Relaxed point defects in Ba2Ta2O7 (Cmcm)

Each is one defect in a periodic cell, named by the atoms that it adds and removes. Nearby atoms may have rearranged, and its site needn't be the most stable one. Unless it was free, the lattice is the bulk crystal's, which may come from another functional.

Sc in place of one Ta atom (Ba16O56ScTa15, charge -2), loosely relaxed in r2SCAN:
88
Lattice="8.0839 0 5.882 -8.0839 0 5.882 2.021 -13.6827 0" pbc="T T T"
Ba -0.007 -12.24 1.468
O 0.013 -9.508 1.466
Ta 2.031 -9.271 1.467
Ba 2.026 -5.553 1.469
Ta 0.005 -1.564 1.471
O 1.92 -1.356 1.469
O -2.01 -8.005 2.805
O 2.029 -8.01 2.807
O -2.019 -10.89 2.926
O 2.034 -10.904 2.943
O -0.034 -2.799 2.932
O 1.997 -13.674 2.958
O 6.063 -13.609 3.031
O 0.005 -5.71 3.07
O 4.039 -5.724 3.07
O 4.042 -2.839 3.057
O -4.048 -12.269 4.4
O 0.008 -12.27 4.4
O 4.036 -12.271 4.418
Ta -2.02 -12.147 4.424
Ta 2.022 -12.148 4.409
Ta 6.064 -12.148 4.395
Ba -0.001 -8.156 4.408
Ba -4.038 -8.102 4.392
Ba 4.045 -8.104 4.428
Ta 0 -4.45 4.412
Ta 4.042 -4.411 4.363
O -2.005 -4.205 4.408
O 2.005 -4.204 4.416
O 6.079 -4.205 4.41
Ba -2.05 -1.465 4.447
Ba 2.049 -1.465 4.376
Ba 6.034 -1.465 4.375
Ta -4.042 -4.411 4.462
O 4.044 -5.672 5.75
O -2.02 -13.606 5.785
O -4.038 -5.724 5.755
O -0.003 -5.708 5.754
O 8.087 -5.709 5.755
O -4.04 -2.837 5.766
O 2.046 -13.672 5.862
O 6.064 -13.665 5.883
O -6.051 -10.902 5.873
O -2.017 -10.865 5.859
O 2.009 -10.898 5.871
O 6.066 -10.89 5.89
O 0.032 -2.799 5.891
O 4.042 -2.795 5.915
O 8.049 -2.798 5.891
O -6.056 -8.007 6.012
O -2.022 -7.984 6.017
O 2.012 -8 6.014
O 6.069 -8.003 6.016
O -4.035 -9.518 7.35
O -0.005 -9.512 7.35
O 2.043 -1.348 7.35
Ba -4.024 -12.266 7.351
Ba -0.016 -12.264 7.35
Ba 4.051 -12.236 7.35
O 4.034 -9.5 7.351
Ta -2.023 -9.253 7.351
Ta 2.016 -9.263 7.351
Ta 6.066 -9.278 7.351
Ba -2.023 -5.532 7.356
Ba 2.041 -5.511 7.351
Ba 6.042 -5.529 7.356
Sc -4.044 -1.594 7.355
Ta -0.007 -1.563 7.352
Ta 4.041 -1.55 7.353
O -1.92 -1.355 7.353
O 6.043 -1.349 7.352
O -2.018 -7.987 8.688
O 2.012 -8.002 8.689
O 2.048 -13.672 8.839
O 6.064 -13.665 8.815
O -2.018 -10.868 8.84
O 2.008 -10.9 8.827
O 0.037 -2.798 8.813
O 4.042 -2.796 8.788
O -0.001 -5.706 8.952
O 4.038 -5.671 8.956
O 0.008 -12.272 10.299
Ta 2.022 -12.149 10.29
Ba -0.001 -8.155 10.296
Ta 0.001 -4.448 10.296
O 2.005 -4.203 10.296
Ba 2.051 -1.465 10.33
O 1.998 -13.673 11.743

Sc in place of one Ta atom (Ba16O56ScTa15), loosely relaxed in r2SCAN:
88
Lattice="8.0839 0 5.882 -8.0839 0 5.882 2.021 -13.6827 0" pbc="T T T"
O 2.023 -13.66 0.017
O 2.021 -7.633 0.725
Ba -0.03 -12.222 1.469
O -0.136 -9.513 1.466
Sc 2.023 -9.515 1.469
Ba 2.027 -4.922 1.472
Ta -0.008 -1.513 1.471
O 2.021 -1.398 1.47
O 2.02 -7.639 2.229
O -2.135 -8.016 2.842
O 2.022 -13.663 2.924
O 0.023 -2.764 2.92
O 4.017 -2.792 2.915
O -2.048 -10.934 2.958
O 0.023 -5.634 3.028
O 4.021 -5.643 3.035
O 2.02 -10.839 3.072
Ba 0.055 -8.077 4.231
Ba 3.991 -8.081 4.232
O -4.04 -12.342 4.416
O 0.002 -12.346 4.405
O 4.043 -12.342 4.404
Ta 2.022 -12.163 4.443
Ta -2.019 -12.145 4.408
Ta 6.065 -12.144 4.412
Ta -4.04 -4.433 4.409
Ta -0.003 -4.431 4.413
Ta 4.045 -4.434 4.416
O -2.021 -4.182 4.408
O 2.021 -4.155 4.394
O 6.063 -4.18 4.416
Ba -2.025 -1.466 4.41
Ba 2.027 -1.456 4.421
Ba 6.059 -1.465 4.413
Ba -4.094 -8.08 4.588
O -6.059 -10.836 5.747
O 0.017 -5.717 5.716
O 4.024 -5.716 5.724
O -4.061 -5.645 5.787
O 8.109 -5.633 5.798
O 2.023 -10.974 5.907
O -1.99 -10.934 5.86
O 6.035 -10.933 5.862
O -4.067 -2.791 5.907
O -0.005 -2.81 5.894
O 4.051 -2.798 5.893
O 8.104 -2.762 5.903
O -4.044 -0.023 5.888
O 0.001 -0.047 5.885
O 4.048 -0.029 5.889
O 2.022 -8.06 5.975
O -1.905 -8.015 5.978
O 5.947 -8.015 5.98
O 0.045 -9.604 7.348
Ta -1.958 -9.254 7.35
Ba 0 -12.262 7.351
Ba 4.049 -12.265 7.352
Ba -4.011 -12.221 7.352
O 4 -9.604 7.353
O -3.903 -9.514 7.351
Ta 2.023 -9.295 7.352
Ta 6.004 -9.255 7.351
Ba 2.017 -5.65 7.352
Ba -2.007 -5.597 7.353
Ba 6.047 -5.597 7.355
Ta 0.003 -1.579 7.353
Ta 4.043 -1.56 7.352
Ta -4.033 -1.534 7.353
O -2.018 -1.409 7.353
O 2.022 -1.413 7.353
O 6.065 -1.383 7.352
O 2.022 -8.061 8.729
O -1.901 -8.016 8.723
O 2.022 -10.976 8.794
O -1.991 -10.934 8.842
O -0.005 -2.809 8.811
O 4.053 -2.798 8.81
O -4.045 -0.024 8.814
O 0.001 -0.047 8.821
O 4.048 -0.031 8.814
O 0.015 -5.715 8.991
O 4.018 -5.715 8.982
O 0.002 -12.345 10.3
Ta 2.023 -12.163 10.261
Ta -0.003 -4.43 10.295
O 2.02 -4.153 10.314
Ba 2.027 -1.455 10.285
Ba 0.054 -8.075 10.474

Sc in place of one Ta atom (Ba16O56ScTa15, charge +2), loosely relaxed in r2SCAN:
88
Lattice="8.0839 0 5.882 -8.0839 0 5.882 2.021 -13.6827 0" pbc="T T T"
O -0.119 -9.464 1.41
Ba -0.099 -12.284 1.466
Sc 1.829 -9.655 1.495
Ba 2.03 -4.715 1.498
Ta -0.043 -1.528 1.477
O 1.989 -1.391 1.485
O 2.279 -7.716 2.057
O -2.061 -7.984 2.793
O 6.042 -13.676 2.934
O -0.016 -2.803 2.907
O 3.997 -2.776 2.932
O -0.047 -0.005 2.944
O -2.043 -10.887 2.98
O 1.928 -10.911 3.007
O 0.11 -5.683 3.045
O 3.969 -5.617 3.064
Ba -4.043 -8.118 4.338
Ba 0.011 -8.087 4.314
Ba 4.041 -8.013 4.312
O -4.07 -12.324 4.4
O 4.006 -12.322 4.387
Ta -2.055 -12.126 4.415
Ta 6.023 -12.139 4.404
Ta -4.081 -4.46 4.374
Ta -0.016 -4.46 4.424
O -2.048 -4.235 4.415
Ba -2.06 -1.488 4.415
Ba 1.999 -1.458 4.416
Ba 6.035 -1.457 4.418
O -0.043 -12.325 4.452
Ta 1.985 -12.201 4.461
Ta 4.03 -4.414 4.456
O 1.994 -4.151 4.467
O 6.057 -4.193 4.49
O -6.031 -10.791 5.742
O -0.036 -5.756 5.723
O -4.228 -5.71 5.723
O 4.026 -5.697 5.761
O 8.239 -5.679 5.77
O 6.032 -13.67 5.866
O 10.065 -13.642 5.901
O -2.108 -10.925 5.914
O 2.022 -10.945 5.884
O 6.006 -10.899 5.851
O 2.028 -8.052 5.948
O -4.1 -2.825 5.929
O -0.033 -2.816 5.908
O 4.018 -2.771 5.9
O 8.098 -2.781 5.915
O -4.08 -0.028 5.896
O -0.027 -0.027 5.872
O -2.023 -8.102 5.987
O 5.99 -7.982 5.969
O -4.65 -8.055 7.112
Ba -4.062 -12.283 7.345
Ba -0.015 -12.293 7.35
O 0.049 -9.588 7.288
Ta 2.067 -9.284 7.314
Ta 6.006 -9.233 7.314
Ba -2.104 -5.636 7.305
Ba 1.979 -5.559 7.347
Ba 6.103 -5.526 7.334
Ta -4.054 -1.536 7.35
O -2.043 -1.394 7.35
O 6.032 -1.378 7.346
Ba 4.033 -12.263 7.353
O 4.016 -9.538 7.383
Ta -1.825 -9.302 7.378
Ta -0.025 -1.595 7.358
Ta 4.008 -1.557 7.363
O 1.989 -1.393 7.359
O -4.052 -9.368 7.634
O -1.86 -8.03 8.709
O 1.972 -8.041 8.679
O 6.042 -13.679 8.821
O -2.095 -10.899 8.79
O 2.002 -10.94 8.784
O -0.041 -2.795 8.819
O 4.033 -2.785 8.809
O -0.033 -0.013 8.833
O 4.036 -5.716 8.922
O -0.063 -5.705 8.962
Ta 1.995 -12.158 10.237
O 1.999 -4.139 10.201
O -0.033 -12.279 10.284
Ta -0.014 -4.44 10.281
Ba 1.999 -1.448 10.296
Ba 0.045 -8.051 10.412

Sc in place of one Ta atom (Ba16O56ScTa15, charge -1, atomic moments summing to 0.9 μB), loosely relaxed in r2SCAN:
88
Lattice="8.0839 0 5.882 -8.0839 0 5.882 2.021 -13.6827 0" pbc="T T T"
Ba 0.01 -12.236 1.468
O 0.012 -9.506 1.467
Ta 2.031 -9.27 1.468
Ba 2.012 -5.569 1.469
Ta 0.006 -1.565 1.471
O 1.921 -1.356 1.469
O -2.014 -8.009 2.807
O 2.035 -8.007 2.807
O -2.02 -10.897 2.922
O 2.035 -10.9 2.944
O -0.033 -2.798 2.932
O 1.997 -13.671 2.958
O 6.063 -13.619 3.037
O 0.006 -5.708 3.073
O 4.04 -5.709 3.077
O 4.043 -2.831 3.054
O -4.045 -12.27 4.4
O 0.005 -12.27 4.4
O 4.039 -12.27 4.418
Ta -2.02 -12.141 4.421
Ta 2.021 -12.143 4.41
Ta 6.064 -12.141 4.399
Ba 0.003 -8.155 4.408
Ba -4.041 -8.146 4.391
Ba 4.043 -8.146 4.429
Ta -4.042 -4.398 4.445
Ta 0 -4.445 4.411
Ta 4.042 -4.398 4.379
O -2.009 -4.198 4.405
O 2.01 -4.199 4.418
O 6.075 -4.198 4.413
Ba -2.023 -1.458 4.444
Ba 2.023 -1.457 4.378
Ba 6.061 -1.457 4.377
O -4.038 -5.709 5.745
O -2.02 -13.618 5.781
O -0.006 -5.706 5.751
O 4.046 -5.673 5.752
O 8.089 -5.707 5.752
O -4.04 -2.83 5.768
O 2.046 -13.669 5.862
O 6.064 -13.671 5.884
O -6.049 -10.898 5.872
O -2.017 -10.875 5.863
O 2.009 -10.893 5.87
O 6.065 -10.896 5.895
O 0.032 -2.798 5.891
O 4.041 -2.796 5.912
O 8.05 -2.797 5.89
O -6.05 -8.004 6.012
O -2.028 -7.99 6.014
O 2.015 -7.997 6.014
O 6.065 -8.007 6.014
O -0.006 -9.51 7.35
Ba -4.04 -12.265 7.351
Ba 0.001 -12.261 7.351
Ba 4.034 -12.233 7.351
O -4.034 -9.521 7.35
O 4.035 -9.502 7.351
Ta -2.023 -9.255 7.351
Ta 2.016 -9.261 7.351
Ta 6.067 -9.279 7.351
Ba -2.01 -5.548 7.355
Ba 2.025 -5.531 7.351
Ba 6.059 -5.549 7.355
Sc -4.043 -1.571 7.353
Ta -0.007 -1.563 7.352
Ta 4.042 -1.542 7.352
O -1.921 -1.355 7.352
O 2.046 -1.349 7.351
O 6.038 -1.35 7.352
O -2.024 -7.992 8.691
O 2.016 -7.999 8.689
O 2.047 -13.669 8.839
O 6.064 -13.672 8.816
O -2.019 -10.876 8.837
O 2.009 -10.895 8.829
O 0.036 -2.797 8.813
O 4.042 -2.797 8.79
O -0.005 -5.704 8.955
O 4.039 -5.673 8.952
O 0.005 -12.271 10.3
Ta 2.022 -12.144 10.29
Ba 0.002 -8.153 10.296
Ta 0 -4.444 10.296
O 2.01 -4.198 10.292
Ba 2.024 -1.457 10.328
O 1.997 -13.67 11.744

Sc in place of one Ta atom (Ba16O56ScTa15, charge +1, atomic moments summing to 0.9 μB), loosely relaxed in r2SCAN:
88
Lattice="8.0839 0 5.882 -8.0839 0 5.882 2.021 -13.6827 0" pbc="T T T"
O 2.023 -13.666 0.015
O 2.021 -7.547 0.795
Ba -0.042 -12.248 1.469
Sc 2.021 -9.611 1.47
O -0.079 -9.473 1.466
Ba 2.025 -4.706 1.472
Ta -0.011 -1.518 1.471
O 2.022 -1.411 1.47
O 2.023 -7.556 2.162
O -2.099 -8.015 2.837
O 2.022 -13.668 2.925
O 0.022 -2.781 2.915
O 4.021 -2.802 2.911
O -2.027 -10.924 2.956
O 0.097 -5.657 3.041
O 3.947 -5.665 3.048
O 2.016 -10.851 3.056
Ba 0.015 -8.109 4.321
Ba 4.029 -8.11 4.321
O -4.04 -12.334 4.409
O 0.002 -12.342 4.412
O 4.043 -12.334 4.41
Ta -2.018 -12.145 4.407
Ta 6.066 -12.144 4.413
Ta -4.046 -4.448 4.396
Ta 0.003 -4.446 4.427
Ta 4.039 -4.447 4.43
O -2.021 -4.215 4.408
O 6.063 -4.212 4.416
Ba -2.026 -1.478 4.408
Ba 2.029 -1.459 4.416
Ba 6.058 -1.477 4.415
Ta 2.022 -12.181 4.455
Ba -4.058 -8.111 4.499
O 2.021 -4.151 4.455
O -0.005 -5.731 5.731
O 4.046 -5.731 5.736
O -6.061 -10.851 5.766
O -4.137 -5.666 5.777
O 8.182 -5.658 5.783
O 2.023 -10.961 5.9
O -2.007 -10.928 5.865
O 6.055 -10.923 5.865
O -4.063 -2.803 5.912
O -0.012 -2.809 5.898
O 4.057 -2.8 5.897
O 8.105 -2.781 5.909
O -4.043 -0.023 5.89
O 0.003 -0.037 5.878
O 4.046 -0.024 5.886
O 2.021 -8.053 5.977
O -1.944 -8.018 5.983
O 5.985 -8.014 5.985
O 0.027 -9.573 7.348
Ta -1.989 -9.263 7.349
Ta 2.023 -9.292 7.349
Ba -0.003 -12.256 7.351
Ba 4.056 -12.263 7.352
Ba -4.004 -12.25 7.352
O 4.018 -9.574 7.352
O -3.963 -9.477 7.351
Ta 6.033 -9.258 7.351
Ba -2.05 -5.586 7.353
Ba 2.019 -5.605 7.351
Ba 6.088 -5.58 7.355
Ta 0.004 -1.585 7.353
Ta 4.042 -1.566 7.353
Ta -4.026 -1.533 7.353
O -2.017 -1.4 7.353
O 2.02 -1.413 7.353
O 6.067 -1.381 7.353
O 2.023 -8.053 8.721
O -1.94 -8.019 8.716
O 2.023 -10.961 8.802
O -2.009 -10.929 8.837
O -0.013 -2.807 8.81
O 4.058 -2.8 8.808
O -4.043 -0.023 8.814
O 0.003 -0.036 8.826
O 4.046 -0.025 8.819
O -0.004 -5.729 8.975
O 4.04 -5.73 8.969
Ta 2.023 -12.18 10.248
O 0.002 -12.34 10.292
Ta 0.003 -4.445 10.281
O 2.02 -4.15 10.254
Ba 2.03 -1.459 10.29
Ba 0.017 -8.107 10.382
